Relaxed point defects in CuSiGeP3 (Cc)

Each is one defect in a periodic cell, named by the atoms that it adds and removes. Nearby atoms may have rearranged, and its site needn't be the most stable one. Unless it was free, the lattice is the bulk crystal's, which may come from another functional.

One P vacancy (Cu8Ge8P23Si8, charge -3), loosely relaxed in r2SCAN:
47
Lattice="-5.3089 5.6234 6.1095 -5.3089 -5.6234 6.1095 7.5824 5.6234 6.1134" pbc="T T T"
Cu -1.081 -0.939 2.985
P 1.21 2.812 3.668
P -2.118 0.876 3.863
Ge 1.063 2.777 6.096
Si 4.364 4.671 6.106
Ge -2.343 -2.428 6.219
Cu -2.384 0.687 6.172
Si -2.021 4.704 6.176
Si -4.382 -0.645 6.494
P 3.359 2.736 6.801
P -3.105 2.779 6.778
P 6.463 4.817 6.827
P -0.103 0.801 6.866
P 0.085 4.694 6.955
Cu -3.201 -0.904 8.889
Ge -6.372 -2.843 9.076
Si -6.308 0.944 9.149
Si -3.031 6.526 9.116
Si 0.155 0.914 9.159
Ge -3.161 2.789 9.152
Ge 3.292 2.813 9.192
Si 3.377 6.467 9.194
Cu 0.189 4.624 9.262
P -1.072 -0.899 9.854
P -4.203 0.853 9.89
P 2.238 0.876 9.941
P -7.356 2.796 9.872
P -0.923 2.764 9.911
P -4.251 4.748 9.921
P -0.951 6.476 9.924
P 2.313 8.395 9.873
P -7.429 -0.897 9.975
P 2.351 4.729 10.195
Cu -4.245 0.88 12.159
Cu 2.222 1.053 12.228
Si -4.097 4.654 12.234
Cu -0.896 6.503 12.198
Ge -0.887 2.746 12.335
Ge 2.175 8.455 12.268
P -5.221 2.804 12.858
P 1.456 3.123 12.891
P -2.158 0.795 13.027
P -8.476 0.92 12.968
P -2.02 4.698 12.976
P 1.267 6.419 12.983
Ge -5.237 2.764 15.221
Cu -1.998 4.666 15.266

One P vacancy (Cu8Ge8P23Si8, charge -1), loosely relaxed in r2SCAN:
47
Lattice="-5.3089 5.6234 6.1095 -5.3089 -5.6234 6.1095 7.5824 5.6234 6.1134" pbc="T T T"
Cu -1.085 -0.971 3.034
Ge -1.06 2.772 3.079
P 1.231 2.803 3.663
P -2.136 0.831 3.904
Ge 1.063 2.796 6.086
Si 4.387 4.69 6.09
Cu -2.502 0.611 6.224
Si -1.989 4.669 6.155
Ge -2.343 -2.603 6.297
Si -4.68 -0.602 6.328
P -0.111 0.783 6.847
P -3.094 2.775 6.807
P 3.334 2.789 6.81
P 0.121 4.73 6.903
P 6.466 4.805 6.88
Cu -3.134 -0.924 8.862
Si 0.18 0.903 9.141
Si -3.03 6.488 9.138
Ge 0.078 8.378 9.126
Si -6.288 0.953 9.187
Ge -3.148 2.79 9.175
Ge 3.288 2.806 9.201
Cu 0.164 4.666 9.183
Si 3.396 6.522 9.174
P -1.043 -0.903 9.847
P -4.164 0.831 9.862
P 2.25 0.869 9.939
P -7.377 2.791 9.944
P -0.87 2.793 9.861
P -4.256 4.728 9.944
P -0.954 6.477 9.936
P 2.318 8.417 9.881
P -7.432 -0.889 9.973
P 2.289 4.758 10.072
Cu -4.169 0.928 12.143
Cu 2.256 0.982 12.215
Ge -0.849 2.892 12.24
Si -4.111 4.643 12.24
Cu -0.95 6.56 12.199
Ge 2.187 8.487 12.272
P -5.223 2.784 12.88
P -8.478 0.811 12.99
P -2.019 0.934 12.967
P 1.469 2.974 12.956
P -2.008 4.746 13.003
P 1.172 6.499 13.014
Cu -1.982 4.666 15.273

One Cu vacancy (Cu7Ge8P24Si8, charge -1), loosely relaxed in r2SCAN:
47
Lattice="-5.3089 5.6234 6.1095 -5.3089 -5.6234 6.1095 7.5824 5.6234 6.1134" pbc="T T T"
Cu -1.045 -0.937 2.981
Ge -1.085 2.784 3.037
P -2.098 0.87 3.847
P 1.178 2.786 3.756
Ge -2.128 -2.806 6.118
Si -5.23 -0.954 6.133
Cu -2.095 0.947 6.106
Ge 1.104 2.831 6.123
Si -2.005 4.717 6.139
Si 4.484 4.71 6.149
P -3.097 2.824 6.81
P 3.369 2.832 6.812
P 6.581 4.874 6.814
P -3.144 -0.882 6.891
P 0.039 0.871 6.908
P 0.075 4.744 6.899
Cu -3.132 -0.963 9.153
Si -6.266 0.917 9.185
Si 0.224 0.915 9.208
Ge -3.162 2.789 9.178
Ge 3.26 2.76 9.18
Cu 0.085 4.666 9.159
Si -3.031 6.54 9.151
Si 3.406 6.539 9.199
Ge 0.058 8.416 9.188
P -7.347 2.809 9.844
P -4.186 0.867 9.945
P -0.905 2.789 9.881
P -4.233 4.749 9.943
P 2.318 8.421 9.88
P -7.456 -0.876 9.953
P -1.011 -0.872 9.959
P 2.214 4.739 9.952
P -0.967 6.495 9.951
P 2.24 0.915 10.1
Cu -4.185 0.946 12.209
Si -4.074 4.7 12.239
Cu -0.962 6.567 12.216
Ge -0.96 2.823 12.259
Ge 2.203 8.49 12.255
P 1.324 2.715 12.889
P -5.172 2.824 12.926
P -8.546 0.873 12.978
P -2.06 0.87 13.016
P -2.005 4.747 13.04
P 1.166 6.486 13.014
Cu -2.032 4.719 15.317

One Si vacancy (Cu8Ge8P24Si7, charge -4), relaxed in r2SCAN:
47
Lattice="-5.3089 5.6234 6.1095 -5.3089 -5.6234 6.1095 7.5824 5.6234 6.1134" pbc="T T T"
Cu -1.049 -0.947 3.047
P 1.16 2.8 3.736
P -2.135 0.875 3.865
Ge 1.117 2.819 6.109
Si -2.042 4.709 6.126
Ge -2.126 -2.642 6.205
Cu -2.137 0.872 6.151
Si 4.484 4.729 6.153
P -3.109 2.806 6.802
P 3.402 2.816 6.771
P -3.354 -0.93 6.856
P 0.021 0.87 6.913
P 0.049 4.732 6.865
P 6.567 4.808 6.885
Ge -6.428 -2.869 9.061
Cu -3.11 -0.951 9.113
Si -6.321 0.947 9.106
Cu 0.127 4.668 9.133
Si 0.201 0.927 9.203
Ge -3.149 2.77 9.168
Ge 3.271 2.911 9.16
Si 3.362 6.435 9.178
Si -3.028 6.554 9.167
Ge 0.098 8.41 9.182
P -7.456 -0.89 9.949
P -4.225 0.868 9.916
P 2.282 0.946 9.947
P -7.355 2.8 9.916
P -0.886 2.803 9.889
P -0.95 6.49 9.942
P 2.338 8.37 9.92
P -0.996 -0.874 9.969
P -4.212 4.746 9.963
P 2.234 4.752 10.032
Cu -4.164 0.911 12.172
Cu 2.216 1.084 12.239
Cu -0.893 6.558 12.223
Ge -0.869 2.803 12.3
Si -4.057 4.697 12.266
Ge 2.132 8.36 12.335
P -5.114 2.8 12.916
P 1.364 3.111 12.894
P -8.493 0.931 12.991
P -2.052 0.881 12.99
P -1.986 4.732 13.007
P 1.259 6.321 13.003
Cu -2.034 4.672 15.292

One Si vacancy (Cu8Ge8P24Si7, charge -3, atomic moments summing to 0.6 μB), loosely relaxed in r2SCAN:
47
Lattice="-5.3089 5.6234 6.1095 -5.3089 -5.6234 6.1095 7.5824 5.6234 6.1134" pbc="T T T"
Cu -1.05 -0.933 3.027
P 1.153 2.798 3.73
P -2.118 0.882 3.857
Cu -2.123 0.869 6.136
Ge 1.12 2.832 6.106
Si -2.038 4.707 6.145
Si 4.455 4.725 6.144
Ge -2.134 -2.666 6.163
P -3.326 -0.89 6.847
P -3.114 2.802 6.806
P 3.396 2.805 6.771
P 0.03 0.881 6.902
P 0.061 4.734 6.895
P 6.544 4.804 6.865
Ge -6.429 -2.86 9.062
Cu -3.134 -0.933 9.133
Si -6.322 0.937 9.106
Si 0.202 0.931 9.199
Ge -3.146 2.771 9.171
Ge 3.274 2.899 9.157
Cu 0.149 4.675 9.166
Si 3.371 6.448 9.187
Si -3.024 6.554 9.175
Ge 0.105 8.406 9.178
P -1.002 -0.879 9.939
P -4.23 0.874 9.925
P 2.285 0.934 9.946
P -7.351 2.806 9.886
P -0.885 2.807 9.894
P -0.94 6.493 9.948
P 2.342 8.38 9.921
P -7.446 -0.889 9.967
P -4.216 4.745 9.952
P 2.272 4.745 10.063
Cu -4.187 0.917 12.187
Cu 2.216 1.066 12.235
Cu -0.894 6.547 12.23
Ge -0.878 2.801 12.301
Si -4.061 4.703 12.257
Ge 2.123 8.353 12.336
P -5.14 2.814 12.91
P 1.347 3.082 12.896
P -8.499 0.923 12.999
P -2.069 0.885 12.996
P -1.985 4.728 13.012
P 1.268 6.299 13
Cu -2.019 4.675 15.297

One Ge vacancy (Cu8Ge7P24Si8, charge -4), relaxed in r2SCAN:
47
Lattice="-5.3089 5.6234 6.1095 -5.3089 -5.6234 6.1095 7.5824 5.6234 6.1134" pbc="T T T"
Cu -1.046 -0.945 3.061
Ge -0.959 2.787 3.065
P -2.102 0.909 3.838
P 1.169 2.747 3.938
Si -5.2 -0.916 6.122
Cu -2.058 0.966 6.128
Ge -2.094 -2.804 6.155
Ge -5.315 2.857 6.152
Si 4.452 4.602 6.213
Si -1.848 4.755 6.174
P -3.05 2.87 6.811
P 3.216 2.864 6.78
P 0.166 4.461 6.788
P -3.124 -0.866 6.9
P 0.13 1.088 6.872
P 6.557 4.792 6.899
Si 0.164 0.891 9.085
Ge 3.312 2.791 9.068
Cu 0.057 4.687 9.074
Cu -3.139 -1.017 9.184
Si -6.256 0.891 9.194
Ge -3.189 2.804 9.189
Si 3.402 6.528 9.187
Si -3.109 6.636 9.164
Ge 0.03 8.42 9.178
P -0.905 2.792 9.849
P 2.244 0.909 9.917
P -7.339 2.778 9.885
P 2.2 4.73 9.946
P -1.003 6.502 9.926
P 2.315 8.421 9.874
P -7.432 -0.907 9.961
P -1.001 -0.872 10.015
P -4.179 0.844 9.96
P -4.224 4.783 9.99
Cu -4.239 0.846 12.244
Cu 2.279 0.993 12.177
Ge -1.035 2.827 12.222
Cu -0.971 6.626 12.204
Si -4.175 4.819 12.319
P -5.126 2.802 12.92
P 1.243 2.845 12.898
P -2.068 0.837 13.012
P -8.498 0.865 12.981
P -2.041 4.771 12.986
P 1.171 6.503 13.005
Cu -1.99 4.681 15.262

One Ge vacancy (Cu8Ge7P24Si8, charge -3, atomic moments summing to 0.6 μB), loosely relaxed in r2SCAN:
47
Lattice="-5.3089 5.6234 6.1095 -5.3089 -5.6234 6.1095 7.5824 5.6234 6.1134" pbc="T T T"
Cu -1.043 -0.943 3.058
Ge -0.979 2.79 3.075
P -2.095 0.901 3.846
P 1.159 2.804 3.928
Si -5.213 -0.92 6.128
Cu -2.057 0.963 6.128
Ge -5.325 2.853 6.147
Ge -2.087 -2.808 6.16
Si 4.458 4.601 6.2
Si -1.896 4.756 6.195
P -3.066 2.856 6.822
P 3.22 2.861 6.755
P 0.15 4.467 6.785
P -3.127 -0.863 6.884
P 0.132 1.075 6.864
P 6.56 4.79 6.896
Si 0.167 0.888 9.081
Ge 3.321 2.775 9.05
Cu 0.08 4.694 9.101
Cu -3.136 -0.994 9.158
Si -6.269 0.891 9.21
Ge -3.182 2.809 9.199
Si 3.412 6.533 9.184
Si -3.116 6.646 9.201
Ge 0.041 8.424 9.168
P -0.897 2.786 9.845
P 2.243 0.91 9.917
P -7.341 2.789 9.89
P 2.231 4.718 9.929
P -0.992 6.503 9.914
P 2.318 8.42 9.868
P -7.445 -0.909 9.971
P -1.001 -0.873 9.998
P -4.179 0.844 9.96
P -4.225 4.783 9.996
Cu -4.244 0.814 12.247
Cu 2.28 0.989 12.175
Ge -1.028 2.836 12.229
Cu -0.965 6.613 12.198
Si -4.173 4.811 12.318
P -5.115 2.789 12.91
P 1.245 2.836 12.903
P -2.055 0.838 13.002
P -8.514 0.885 13.011
P -2.034 4.776 12.989
P 1.169 6.501 13.01
Cu -1.995 4.687 15.266

One interstitial P atom (Cu8Ge8P25Si8, charge +1), relaxed in r2SCAN:
49
Lattice="-5.3089 5.6234 6.1095 -5.3089 -5.6234 6.1095 7.5824 5.6234 6.1134" pbc="T T T"
Cu -1.071 -0.967 3.02
Ge -1.109 2.787 3.093
P 1.131 2.805 3.789
P -2.093 0.849 3.854
Si -2.183 4.788 5.997
Ge -2.151 -2.768 6.098
Cu -2.12 0.959 6.102
Si 4.458 4.657 6.133
Si -5.178 -0.96 6.192
Ge 1.094 2.812 6.158
P -0.013 4.934 6.611
P 3.396 2.74 6.766
P -3.106 2.84 6.774
P -3.112 -0.868 6.946
P -0.013 0.869 6.916
P 6.523 4.749 6.884
P 3.21 6.392 6.96
P -1.186 5.016 8.325
Ge 3.306 2.708 9.146
Si -3.133 6.542 9.092
Cu -3.131 -0.993 9.178
Si -6.257 0.908 9.157
Si 0.178 0.864 9.192
Ge -3.151 2.831 9.153
Si 3.419 6.499 9.217
P -7.527 -0.866 9.842
P -7.347 2.781 9.845
P 2.237 0.839 9.941
P -4.162 0.878 9.883
P -4.281 4.756 9.93
P -0.995 6.618 9.896
P 2.358 8.404 9.861
P -1.028 -0.91 9.956
Cu 0.139 4.592 10.042
P 2.327 4.689 10.028
P -0.928 2.63 10.055
Cu -4.112 1.049 12.119
Cu -0.903 6.456 12.149
Cu 2.149 0.991 12.165
Si -4.122 4.73 12.204
Ge 2.229 8.45 12.224
Ge -1.041 2.724 12.366
P -8.642 0.969 12.906
P -5.179 2.844 12.88
P 1.234 2.829 12.974
P -2.056 4.707 12.965
P 1.201 6.482 12.988
Ge -5.159 2.865 15.227
Cu -2.056 4.671 15.2

One interstitial P atom (Cu8Ge8P25Si8, charge +3), relaxed in r2SCAN:
49
Lattice="-5.3089 5.6234 6.1095 -5.3089 -5.6234 6.1095 7.5824 5.6234 6.1134" pbc="T T T"
P -0.57 0.157 2.101
P -2.084 0.957 3.575
P 1.241 2.783 3.737
Cu -0.948 -0.972 4.1
Cu -1.956 0.852 5.911
Si 4.273 4.658 6.038
Si -5.144 -0.883 6.054
Ge -5.204 2.689 6.072
Ge 1.126 2.808 6.111
Si -1.91 4.698 6.125
P 6.446 4.644 6.534
P -2.953 2.751 6.726
P -3.068 -0.881 6.814
P 3.367 2.745 6.8
P 0.11 0.826 6.862
P 0.152 4.738 6.896
Ge -6.287 -2.638 9.145
Cu -3.125 -0.972 9.061
Ge -3.09 2.677 9.14
Cu 0.112 4.648 9.134
Si 3.333 6.5 9.07
Si -6.216 0.922 9.156
Si 0.176 0.89 9.173
Ge 3.284 2.784 9.164
Si -3.026 6.494 9.182
Ge 0.069 8.353 9.179
P -0.866 2.785 9.843
P 2.35 8.402 9.848
P -1.022 -0.927 9.87
P -4.156 0.812 9.919
P 2.259 0.856 9.939
P -7.362 2.743 9.88
P 2.214 4.728 9.906
P -0.951 6.447 9.939
P -7.437 -0.817 9.978
P -4.011 4.633 10.112
Cu -4.171 0.925 12.155
Cu 2.226 0.993 12.193
Ge -7.375 2.777 12.245
Ge -0.952 2.849 12.207
Cu -0.913 6.539 12.182
Si -3.932 4.642 12.366
P -2.062 0.893 12.919
P -5.115 2.78 12.941
P 1.304 2.92 12.878
P -8.455 0.821 12.995
P 1.191 6.477 12.981
P -1.869 4.742 13.114
Cu -1.95 4.656 15.344

One interstitial P atom (Cu8Ge8P25Si8, charge -1), loosely relaxed in r2SCAN:
49
Lattice="-5.3089 5.6234 6.1095 -5.3089 -5.6234 6.1095 7.5824 5.6234 6.1134" pbc="T T T"
Cu -1 -0.944 3.076
P 1.025 2.837 3.673
P -2.149 0.854 3.798
Cu -2.467 0.924 6.013
Ge 0.507 2.779 5.959
Si -5.184 -1.03 6.103
Si 4.558 4.707 6.15
Si -2.052 4.762 6.156
P 2.236 1.619 6.646
P -3.13 2.884 6.845
P -3.168 -0.986 6.92
P -0.4 0.742 6.901
P 0.005 4.799 6.908
P 6.633 4.795 6.923
P 4.011 2.729 6.988
Ge -6.486 -2.837 9.071
Si 0.127 0.918 9.124
Cu -3.127 -0.97 9.187
Si -6.221 0.888 9.206
Ge -3.191 2.823 9.211
Cu 0.068 4.644 9.158
Si 3.366 6.489 9.172
Si -3.07 6.599 9.215
Ge 0.102 8.436 9.173
Ge 3.432 2.75 9.257
P 2.241 0.864 9.898
P -0.933 2.778 9.874
P 2.212 4.675 9.935
P -0.948 6.519 9.897
P 2.338 8.397 9.886
P -7.472 -0.865 9.963
P -1.003 -0.893 9.993
P -4.153 0.871 9.969
P -7.231 2.785 9.973
P -4.203 4.804 10.001
Cu -0.682 6.349 12.118
Cu -4.206 0.972 12.218
Cu 2.318 0.971 12.152
Ge -1.015 2.715 12.224
Ge 2.24 8.45 12.25
Ge -7.262 2.815 12.307
Si -3.976 5.022 12.275
P 1.214 2.771 12.861
P -5.018 2.948 12.945
P -2.099 0.764 12.997
P -8.506 0.939 13.018
P -1.891 4.661 13.011
P 1.331 6.403 13.025
Cu -1.994 4.65 15.267

One interstitial P atom (Cu8Ge8P25Si8, charge -3), loosely relaxed in r2SCAN:
49
Lattice="-5.3089 5.6234 6.1095 -5.3089 -5.6234 6.1095 7.5824 5.6234 6.1134" pbc="T T T"
Cu -1.062 -0.894 2.921
Ge -0.971 2.824 3.078
P 1.303 2.783 3.703
P -2.153 0.942 3.796
P 0.531 -0.034 4.32
Ge -2.064 -2.75 6.028
Si -1.93 4.747 5.978
Cu -5.235 -4.63 6.05
Si -5.155 -0.892 6.1
Cu -1.994 0.993 6.096
Ge 1.106 2.736 6.081
Si 4.44 4.699 6.071
P -3.031 2.908 6.618
P -3.083 -0.833 6.844
P 3.375 2.823 6.789
P 6.532 4.788 6.774
P 0.053 4.614 6.936
P 0.121 0.762 6.953
P -3.728 4.089 8.371
Cu -3.115 -0.939 9.086
Si -6.189 0.963 9.123
Ge 3.323 2.793 9.146
Si -3.106 6.278 9.053
Si 3.367 6.589 9.143
Ge -0.067 8.366 9.148
Si 0.225 0.944 9.208
Cu 0.119 4.638 9.192
P -7.395 -0.829 9.84
P -7.292 2.854 9.774
P 2.21 8.435 9.761
P -1.028 -0.858 9.913
P 2.31 0.879 9.931
P 2.242 4.751 9.93
P -1.034 6.414 9.927
P -4.204 0.803 9.984
P -0.82 2.761 9.98
Ge -3.185 2.875 10.21
Si -3.968 4.482 12.126
Ge 2.292 8.49 12.079
Cu -0.914 6.568 12.195
Cu -4.222 0.803 12.275
Ge -0.848 2.837 12.305
P -8.402 0.94 12.881
P -5.173 2.737 12.936
P 1.233 6.544 12.944
P -2.041 0.882 12.977
P 1.39 2.844 12.954
P -1.941 4.737 13.018
Cu -1.966 4.663 15.265

One interstitial P atom (Cu8Ge8P25Si8, charge +2, atomic moments summing to 0.6 μB), loosely relaxed in r2SCAN:
49
Lattice="-5.3089 5.6234 6.1095 -5.3089 -5.6234 6.1095 7.5824 5.6234 6.1134" pbc="T T T"
P -0.578 0.184 2.088
P -2.106 0.951 3.674
P 1.22 2.763 3.747
Cu -0.946 -0.987 4.028
Cu -1.994 0.845 5.959
Si 4.301 4.684 6.019
Si -5.161 -0.884 6.062
Ge -5.24 2.723 6.087
Ge 1.123 2.793 6.113
Si -1.915 4.685 6.124
P 6.47 4.716 6.488
P -2.98 2.755 6.747
P -3.101 -0.901 6.848
P 3.379 2.778 6.78
P 0.095 0.816 6.871
P 0.145 4.723 6.894
Ge -6.31 -2.685 9.124
Cu -3.14 -0.997 9.089
Ge -3.095 2.682 9.149
Ge 3.295 2.797 9.131
Cu 0.108 4.65 9.134
Si 3.353 6.505 9.091
Si -6.21 0.919 9.159
Si 0.199 0.89 9.159
Si -3.04 6.48 9.189
Ge 0.065 8.352 9.179
P -0.862 2.776 9.839
P -1.021 -0.916 9.86
P -4.155 0.812 9.931
P 2.295 0.867 9.88
P -7.363 2.736 9.885
P 2.216 4.732 9.906
P -0.959 6.447 9.948
P 2.344 8.4 9.853
P -7.42 -0.832 9.972
P -4.021 4.624 10.134
Cu 2.322 1.024 12.116
Cu -4.169 0.923 12.17
Ge -7.384 2.783 12.246
Ge -0.944 2.851 12.199
Cu -0.914 6.548 12.193
Si -3.932 4.637 12.376
P -2.053 0.898 12.931
P -5.123 2.78 12.946
P 1.312 2.901 12.854
P -8.447 0.815 13.001
P 1.192 6.485 12.994
P -1.869 4.74 13.111
Cu -1.931 4.638 15.337

One interstitial P atom (Cu8Ge8P25Si8, charge -2, atomic moments summing to 0.6 μB), loosely relaxed in r2SCAN:
49
Lattice="-5.3089 5.6234 6.1095 -5.3089 -5.6234 6.1095 7.5824 5.6234 6.1134" pbc="T T T"
Cu -0.823 -0.996 2.845
Ge -0.968 2.808 3.078
P 1.305 2.798 3.712
P -2.095 0.872 3.772
P 0.569 -0.008 4.338
Ge -2.069 -2.729 6.013
Si -1.965 4.755 5.986
Cu -5.243 -4.623 6.05
Si -5.165 -0.894 6.09
Cu -2.024 1.032 6.088
Ge 1.097 2.748 6.097
Si 4.405 4.701 6.071
P -3.126 2.928 6.639
P 6.511 4.79 6.726
P -3.091 -0.818 6.833
P 3.364 2.819 6.789
P 0.033 4.627 6.926
P 0.091 0.786 6.977
P -3.757 4.142 8.449
Cu -3.102 -0.937 9.073
Si -6.186 0.937 9.118
Ge 3.333 2.803 9.145
Si -3.075 6.333 9.051
Si 3.387 6.563 9.144
Ge -0.05 8.36 9.145
Si 0.231 0.946 9.226
Cu 0.105 4.623 9.178
P 2.231 8.423 9.745
P -7.401 -0.853 9.847
P -7.266 2.837 9.761
P -1.012 -0.868 9.911
P 2.326 0.883 9.932
P 2.228 4.743 9.921
P -1.017 6.414 9.928
P -4.196 0.797 9.971
P -0.826 2.757 9.994
Ge -3.183 2.864 10.249
Ge 2.232 8.475 12.057
Si -3.981 4.503 12.182
Cu -0.934 6.567 12.191
Cu -4.232 0.81 12.263
Ge -0.854 2.838 12.317
P -8.406 0.964 12.877
P -5.186 2.74 12.933
P 1.211 6.527 12.937
P -2.053 0.881 12.982
P 1.385 2.846 12.957
P -1.942 4.741 13.027
Cu -1.964 4.664 15.269

One interstitial Cu atom (Cu9Ge8P24Si8, charge +1), loosely relaxed in r2SCAN:
49
Lattice="-5.3089 5.6234 6.1095 -5.3089 -5.6234 6.1095 7.5824 5.6234 6.1134" pbc="T T T"
Cu -1.052 -0.958 3.036
Ge -1.08 2.796 3.069
P 1.179 2.807 3.749
P -2.087 0.87 3.826
Ge -2.132 -2.783 6.137
Si -5.222 -0.888 6.138
Cu -2.108 0.954 6.074
Ge 1.078 2.899 6.103
Si -2.007 4.712 6.129
Si 4.489 4.723 6.11
Cu -5.283 -4.686 6.156
P -3.078 2.822 6.809
P 3.348 2.899 6.837
P -3.141 -0.854 6.902
P 0.044 0.857 6.88
P 6.543 4.745 6.899
P 0.058 4.786 6.913
Cu 2.324 0.89 7.667
Cu -3.138 -0.951 9.153
Si -6.258 0.927 9.19
Si 0.152 0.915 9.195
Ge -3.164 2.785 9.17
Ge 3.29 2.88 9.235
Cu 0.076 4.708 9.167
Si -3.044 6.541 9.197
Si 3.421 6.562 9.18
Ge 0.058 8.408 9.187
P -0.892 2.811 9.843
P -7.456 -0.866 9.946
P -1.019 -0.887 9.946
P -7.339 2.806 9.887
P -4.244 4.736 9.925
P 2.319 8.432 9.865
P -4.181 0.872 9.951
P 2.247 0.897 9.999
P 2.189 4.806 9.969
P -0.981 6.509 9.987
Cu -4.17 0.949 12.205
Ge -0.908 2.746 12.194
Si -4.087 4.63 12.198
Ge 2.239 8.45 12.23
Cu -0.997 6.576 12.251
P -5.186 2.795 12.934
P 1.317 2.827 12.925
P -1.991 4.612 12.937
P -8.483 0.881 13.02
P -2.046 0.861 12.996
P 1.148 6.512 13.022
Cu -1.99 4.672 15.244

One interstitial Si atom (Cu8Ge8P24Si9, charge +4), loosely relaxed in r2SCAN:
49
Lattice="-5.3089 5.6234 6.1095 -5.3089 -5.6234 6.1095 7.5824 5.6234 6.1134" pbc="T T T"
Cu -1.067 -0.918 3.003
Ge -1.074 2.808 3.069
P 1.173 2.855 3.735
P -2.067 0.888 3.83
Cu -5.3 -4.683 6.136
Ge -2.156 -2.772 6.149
Cu -2.04 0.965 6.072
Ge 1.03 3.009 6.076
Si -2.051 4.727 6.117
Si 4.513 4.745 6.104
Si -5.213 -0.825 6.15
P -3.044 2.81 6.819
P -3.107 -0.809 6.911
P 0.19 0.844 6.939
P 3.292 2.95 6.897
P 6.567 4.745 6.874
P 0.007 4.848 6.929
Cu -3.162 -0.908 9.147
Si -6.28 0.949 9.206
Ge -3.185 2.785 9.172
Cu 0.046 4.754 9.178
Si -3.084 6.563 9.211
Si 3.434 6.589 9.207
Ge 0.039 8.42 9.226
Si 0.052 0.924 9.269
Ge 3.331 3.026 9.295
P -7.478 -0.856 9.92
P 2.234 0.977 9.932
P -7.311 2.851 9.904
P -0.917 2.865 9.858
P -4.276 4.731 9.887
P 2.297 8.436 9.887
P -1.065 -0.892 9.973
P -4.203 0.885 9.964
P 2.146 4.881 9.992
P -1.027 6.532 10.022
Si -4.177 4.512 12.128
Cu -4.151 0.956 12.21
Ge -0.811 2.662 12.193
Ge 2.259 8.439 12.237
Cu -1.097 6.593 12.297
P 1.377 2.858 12.917
P -2.053 4.532 12.858
P -8.511 0.898 13.016
P -2.041 0.856 13.024
P -5.23 2.74 12.976
P 1.113 6.538 13.043
Si -2.891 6.388 13.794
Cu -2.028 4.673 15.214

One interstitial Si atom (Cu8Ge8P24Si9, charge +2), loosely relaxed in r2SCAN:
49
Lattice="-5.3089 5.6234 6.1095 -5.3089 -5.6234 6.1095 7.5824 5.6234 6.1134" pbc="T T T"
Cu -1.009 -0.941 2.996
Ge -1.035 2.757 3.113
P 1.21 2.796 3.821
P -2.068 0.841 3.853
Ge -2.079 -2.742 6.128
Si -5.195 -0.909 6.14
Cu -2.081 0.936 6.109
Si 4.438 4.706 6.111
Cu -5.311 -4.442 6.155
Ge -5.296 2.674 6.216
Ge 1.095 2.85 6.174
Si -2.039 4.674 6.174
P 3.376 2.814 6.821
P 6.548 4.725 6.848
P -3.138 -0.866 6.921
P 0.029 0.883 6.914
P -3.034 2.762 6.923
P 0.057 4.756 6.933
Cu -3.127 -0.977 9.162
Si -6.208 0.887 9.203
Si 0.101 0.908 9.195
Ge 3.391 2.863 9.167
Cu 0.127 4.66 9.179
Si 3.454 6.494 9.172
Ge 0.051 8.381 9.185
Ge -3.134 2.764 9.261
Si -3.018 6.547 9.268
P -1.019 -0.911 9.95
P 2.231 0.97 9.878
P -7.272 2.796 9.861
P -0.876 2.816 9.92
P 2.307 8.321 9.896
P -7.39 -0.899 9.965
P -4.15 0.836 9.987
P -4.228 4.738 9.957
P 2.231 4.737 9.972
P -0.928 6.468 9.982
Si -9.781 -0.663 11.317
Cu -4.187 0.929 12.229
Si -4.122 4.702 12.246
Cu -0.967 6.567 12.223
Ge -1.022 2.813 12.262
P -5.151 2.805 12.939
P -2.07 0.854 13.011
P 1.201 2.92 12.993
P -2.043 4.751 12.972
P 1.12 6.437 13.047
P -8.436 0.941 13.079
Cu -2.05 4.623 15.187

One interstitial Ge atom (Cu8Ge9P24Si8, charge +2), loosely relaxed in r2SCAN:
49
Lattice="-5.3089 5.6234 6.1095 -5.3089 -5.6234 6.1095 7.5824 5.6234 6.1134" pbc="T T T"
Cu -1.024 -0.953 3.033
Ge -1.038 2.74 3.109
P 1.207 2.797 3.812
P -2.08 0.839 3.864
Ge -2.088 -2.74 6.129
Si -5.189 -0.917 6.142
Cu -2.096 0.946 6.114
Si 4.428 4.708 6.11
Ge -5.346 2.667 6.226
Ge 1.111 2.835 6.166
Si -1.954 4.679 6.205
P 3.383 2.813 6.821
P -3.138 -0.863 6.927
P 0.017 0.887 6.903
P -3.049 2.777 6.914
P 6.503 4.72 6.902
P 0.118 4.752 6.955
Cu -3.127 -0.973 9.167
Si -6.204 0.89 9.21
Si 0.097 0.914 9.181
Ge 3.381 2.865 9.165
Cu 0.131 4.662 9.196
Si 3.447 6.5 9.173
Ge 0.046 8.389 9.173
Ge -3.14 2.774 9.253
Si -3.02 6.543 9.271
P 2.22 0.984 9.849
P -1.017 -0.906 9.948
P -7.286 2.783 9.872
P -0.881 2.816 9.912
P 2.296 8.321 9.882
P -7.354 -0.906 9.976
P -4.147 0.844 9.985
P -4.235 4.739 9.958
P 2.237 4.741 9.977
P -0.927 6.475 9.978
Ge -9.723 -0.699 11.327
Cu -4.181 0.941 12.225
Si -4.128 4.707 12.241
Cu -0.959 6.571 12.216
Cu 2.226 1.171 12.262
Ge -1.021 2.813 12.253
P -5.158 2.811 12.929
P -2.041 4.754 12.938
P -2.07 0.86 13.01
P 1.198 2.922 12.993
P -8.42 0.941 13.087
P 1.116 6.416 13.056
Cu -2.035 4.624 15.133
